Relaxed structures from a DFT study of gaseous Sb(vinyl)Cl2; name: dichloro(vinyl)antimony

They can include metastable forms and fragments. An ion may have rearranged or come apart. Learned potentials proposed many of the starting structures.

The neutral form of Sb(vinyl)Cl2 (2 C, 2 Cl, 3 H and 1 Sb atoms, singlet), relaxed in ωB97X-D3(BJ):
8
pbc="F F F"
Sb 0.757 -0.498 -1.371
C -1.462 0.04 0.552
C -0.148 0.162 0.41
H -1.978 0.362 1.453
H -2.09 -0.391 -0.225
H 0.474 0.591 1.19
Cl 2.007 1.446 -1.708
Cl 2.44 -1.712 -0.3

The cation of Sb(vinyl)Cl2 (2 C, 2 Cl, 3 H and 1 Sb atoms, charge +1, doublet), relaxed in ωB97X-D3(BJ):
8
pbc="F F F"
Sb 0.944 0.087 -1.312
C -1.214 -0.235 0.704
C -0.427 0.686 0.168
H -1.879 0.039 1.521
H -1.224 -1.276 0.394
H -0.407 1.747 0.392
Cl 2.915 1.076 -0.847
Cl 1.291 -2.124 -1.02

The anion of Sb(vinyl)Cl2 (2 C, 2 Cl, 3 H and 1 Sb atoms, charge -1, doublet), relaxed in ωB97X-D3(BJ):
8
pbc="F F F"
Sb 1.238 -0.36 -1.315
C -0.917 -0.174 0.931
C -0.078 0.474 0.125
H -1.548 0.369 1.634
H -1 -1.256 0.915
H -0.016 1.559 0.164
Cl 1.898 2.13 -1.781
Cl 0.424 -2.742 -0.673

The neutral form of Sb(vinyl)Cl (2 C, 1 Cl, 3 H and 1 Sb atoms, doublet), relaxed in ωB97X-D3(BJ):
7
pbc="F F F"
Sb 0.21 -1.873 -0.949
C -0.165 0.85 0.431
C -0.762 -0.206 -0.118
H -0.741 1.675 0.842
H 0.916 0.927 0.49
H -1.85 -0.245 -0.157
Cl 2.391 -1.128 -0.539

The cation of Sb(vinyl)Cl (2 C, 1 Cl, 3 H and 1 Sb atoms, charge +1, singlet), relaxed in ωB97X-D3(BJ):
7
pbc="F F F"
Sb 0.238 -1.817 -0.925
C -0.157 0.84 0.431
C -0.772 -0.214 -0.126
H -0.73 1.667 0.842
H 0.924 0.918 0.496
H -1.857 -0.262 -0.174
Cl 2.354 -1.133 -0.543

The anion of Sb(vinyl)Cl (2 C, 1 Cl, 3 H and 1 Sb atoms, charge -1, singlet), relaxed in ωB97X-D3(BJ):
7
pbc="F F F"
Sb -1.051 1.795 0.577
C 0.397 -0.882 -0.247
C -0.704 -0.249 0.171
H 0.41 -1.96 -0.411
H 1.319 -0.341 -0.438
H -1.597 -0.857 0.345
Cl 1.226 2.495 0.002
